Relaxed structures from a DFT study of interstitial H in a stack of amorphous HfO2 between TiN(111) electrodes with 5.2 more O per nm²

They can include metastable forms and reference structures, such as a clean host or a free molecule. Learned potentials proposed many of the starting structures, and made any amorphous part.

A periodic cell (Hf53N45O118Ti60), relaxed in r2SCAN:
276
Lattice="10.79 0 0 0.415 10.782 0 -0.3295 0.1799 26.0816" pbc="T T T"
Ti 7.995 1.796 0.042
Ti 8.875 4.671 0.003
Ti 7.566 9.771 0.041
Ti 5.867 3.968 0.074
Ti 6.669 6.809 0.053
Ti 4.703 8.991 0.056
N 8.429 0.13 1.133
N 0.502 0.841 1.125
N 3.38 1.553 1.111
N 6.302 2.266 1.124
N 9.213 3.014 1.145
N 1.318 3.729 1.086
N 4.195 4.458 1.09
N 7.159 5.14 1.129
N 10.053 5.882 1.133
N 2.171 6.608 1.082
N 7.961 8.039 1.118
N 10.869 8.743 1.081
N 2.992 9.506 1.087
N 5.056 7.322 1.169
N 5.919 10.212 1.156
Ti 6.725 0.62 2.331
Ti 9.635 1.321 2.299
Ti 1.733 2.043 2.311
Ti 4.649 2.763 2.309
Ti 7.544 3.48 2.325
Ti 10.462 4.218 2.317
Ti 2.574 4.928 2.279
Ti 5.455 5.643 2.314
Ti 8.388 6.351 2.313
Ti 0.496 7.09 2.274
Ti 3.407 7.791 2.298
Ti 6.319 8.513 2.33
Ti 9.231 9.241 2.313
Ti 1.333 9.964 2.302
Ti 4.231 10.687 2.306
N 1.748 8.289 3.545
N 2.157 0.385 3.564
N 5.056 1.096 3.583
N 7.973 1.817 3.579
N 0.083 2.536 3.574
N 2.974 3.246 3.56
N 5.889 3.963 3.573
N 8.807 4.679 3.578
N 0.91 5.404 3.558
N 3.813 6.127 3.558
N 6.731 6.838 3.57
N 9.633 7.556 3.561
N 4.647 9.018 3.568
N 7.561 9.718 3.577
N 10.469 10.441 3.565
Ti 8.391 0.15 4.841
Ti 0.493 0.865 4.828
Ti 6.292 2.289 4.841
Ti 9.218 3.001 4.843
Ti 4.215 4.44 4.791
Ti 7.159 5.173 4.835
Ti 10.034 5.88 4.842
Ti 2.148 6.595 4.786
Ti 5.08 7.35 4.827
Ti 7.975 8.041 4.818
Ti 10.89 8.766 4.823
Ti 2.987 9.502 4.83
Ti 5.891 10.212 4.835
Ti 3.399 1.571 4.87
Ti 1.329 3.724 4.862
N 6.739 0.611 6.026
N 9.63 1.344 6.035
N 4.631 2.763 6.037
N 7.552 3.508 6.03
N 2.544 4.924 5.968
N 5.5 5.67 5.982
N 8.374 6.339 6.024
N 0.499 7.095 5.99
N 3.427 7.832 5.986
N 6.323 8.514 6.037
N 9.231 9.254 6.005
N 1.315 9.95 6.021
N 1.729 2.072 6.078
N 10.459 4.215 6.084
N 4.235 10.693 6.064
Ti 3.79 6.092 7.011
Ti 2.118 0.353 7.136
Ti 7.95 1.856 7.15
Ti 5.842 4 7.132
Ti 9.606 7.544 7.056
Ti 1.805 8.234 7.13
Ti 7.539 9.693 7.11
Ti 10.452 10.455 7.139
Ti 5.142 1.078 7.192
Ti 0.04 2.538 7.205
Ti 3.008 3.343 7.174
Ti 8.779 4.683 7.245
Ti 0.944 5.484 7.165
Ti 6.76 6.823 7.209
Ti 4.679 9.031 7.19
O 5.034 7.296 8.302
O 3.399 1.566 8.371
O 6.299 2.417 8.37
O 1.328 3.827 8.4
O 4.183 4.604 8.38
O 7.1 5.037 8.431
O 10.016 6.06 8.411
O 2.332 6.55 8.44
O 10.977 8.719 8.434
O 2.861 9.496 8.392
O 9.087 2.892 8.506
O 6.114 10.101 8.459
O 8.068 8.112 8.561
O 0.381 0.682 8.662
Hf 4.022 6.416 9.774
Hf 9.4 1.283 9.929
Hf 9.876 7.641 9.892
Hf 1.446 9.903 9.883
Hf 6.828 3.656 10.033
O 9.241 10.056 10.045
Hf 7.238 9.429 10.191
Hf 3.635 1.341 10.268
Hf 1.041 4.397 10.308
O 10.687 2.817 10.538
O 7.602 1.834 10.715
O 5.393 5.164 10.726
O 0.251 6.21 10.776
O 5.079 2.623 10.859
O 3.131 7.816 10.916
O 5.81 8.071 10.944
O 3.108 10.475 10.866
O 5.594 10.805 10.879
O 2.44 2.797 11.13
O 8.187 4.913 11.129
O 0.541 8.61 11.114
O 2.708 5.359 11.27
O 8.432 7.797 11.306
O 0.245 0.465 11.501
Hf 4.463 9.202 11.946
Hf 6.742 6.005 12.149
Hf 1.542 7.075 12.139
Hf 6.249 1.268 12.23
Hf 4.095 3.993 12.159
O 7.654 10.169 12.163
Hf 0.721 2.359 12.464
O 0.34 4.364 12.505
O 9.382 2.325 12.697
Hf 9.07 4.328 12.959
O 2.517 8.847 13.011
O 2.231 0.988 13.199
Hf 8.745 8.778 13.153
O 5.217 5.207 13.335
O 4.785 2.449 13.442
Hf 1.167 10.343 13.409
O 5.186 10.61 13.42
O 10.662 7.745 13.466
O 7.449 7.271 13.636
O 4.853 7.942 13.565
O 2.665 3.757 13.789
O 9.947 10.343 13.805
O 6.936 1.379 14.218
O 2.051 6.508 14.172
O 0.276 1.527 14.441
Hf 6.319 3.682 14.413
Hf 9.063 1.431 14.539
Hf 3.141 1.967 14.728
O 8.422 3.397 14.719
O 9.499 5.553 14.71
Hf 3.283 8.159 14.855
O 7.721 9.463 14.956
Hf 6.212 7.363 15.208
O 2.022 9.81 15.225
Hf 6.082 10.769 15.16
Hf 0.147 6.75 15.335
Hf 2.899 4.905 15.547
O 6.717 5.453 15.615
O 4.656 3.838 15.7
O 4.27 6.576 15.713
O 5.084 9.054 15.849
O 4.211 0.977 16.133
O 10.258 8.533 16.141
O 1.023 5.096 16.307
O 2.351 2.82 16.362
Hf 8.56 4.638 16.406
O 1.879 7.479 16.537
O 8.739 0.998 16.555
O 7.01 3.189 16.736
Hf 8.693 9.686 16.869
O 7.237 8.059 17.006
Hf 1.245 9.384 17.043
O 9.908 3.337 17.296
O 6.855 10.735 17.294
O 9.788 6.107 17.357
Hf 5.493 4.667 17.513
O 3.401 5.068 17.605
O 1.58 0.458 17.658
O 3.374 9.021 17.77
O 10.438 10.301 17.93
O 7.391 5.335 17.958
Hf 5.442 9.18 17.985
Hf 10.526 1.517 18.068
Hf 3.175 1.86 18.093
Hf 7.146 1.808 18.222
Hf 3.054 6.976 18.229
O 5.162 2.75 18.28
Hf 0.411 4.717 18.267
O 5.124 7.072 18.284
Hf 8.281 7.017 18.571
O 8.595 9.102 18.86
O 1.078 2.828 18.988
O 1.207 8.668 19.029
O 4.563 10.839 19
O 8.988 1.621 19.344
O 1.601 5.976 19.38
Hf 2.659 10.14 19.563
O 7.235 3.378 19.734
O 5.123 5.014 19.759
O 6.265 1.096 19.922
O 9.845 4.666 19.862
O 5.958 8.84 19.948
O 3.393 2.73 19.986
Hf 10.288 9.443 19.954
O 0.483 0.356 20.071
O 3.439 7.815 20.149
O 7.493 6.591 20.319
Hf 5.326 3.061 20.441
Hf 5.375 6.836 20.55
Hf 1.766 1.931 20.883
Hf 8.86 3.142 20.854
Hf 5.566 10.607 20.983
Hf 9.472 6.339 21.168
Hf 1.927 6.829 21.247
O 0.059 7.857 21.205
O 3.215 10.838 21.491
O -0.093 2.622 21.855
O 4.913 1.611 22.02
O 3.645 6.053 21.983
O 10.073 10.223 22.006
O 8.504 4.726 22.184
O 0.599 5.533 22.165
O 7.304 10.254 22.213
O 7.749 2.116 22.365
O 2.489 3.342 22.429
O 5.607 4.078 22.408
O 6.211 6.844 22.466
O 1.877 8.443 22.549
O 5.04 9.163 22.492
O 8.839 7.67 22.62
Hf 8.453 0.443 23.218
Hf 7.031 8.53 23.2
Hf 10.693 8.6 23.244
Hf 0.666 3.817 23.322
Hf 3.328 9.57 23.343
Hf 3.757 4.65 23.368
Hf 7.077 5.296 23.433
Hf 5.948 2.283 23.537
O 8.882 9.475 24.506
O 2.189 5.03 24.646
O 0.952 9.985 24.614
O 6.568 0.739 24.7
O 4.356 2.979 24.71
O 7.14 3.654 24.746
O 5.151 5.655 24.707
O 9.284 1.45 24.8
O 1.307 2.346 24.772
O 10.136 4.356 24.8
O 7.925 6.52 24.814
O 0.131 7.3 24.79
O 3.213 8.096 24.814
O 3.884 10.845 24.81
O 6.078 8.687 24.94
Ti 1.773 0.609 25.99
Ti 0.558 5.626 26.032
Ti 3.521 6.388 26.038
Ti 1.443 8.474 26.047
Ti 4.7 1.244 26.069
Ti 10.519 2.67 26.065
Ti 2.637 3.37 26.063
Ti 9.273 7.673 26.065
Ti 10.206 10.611 26.052
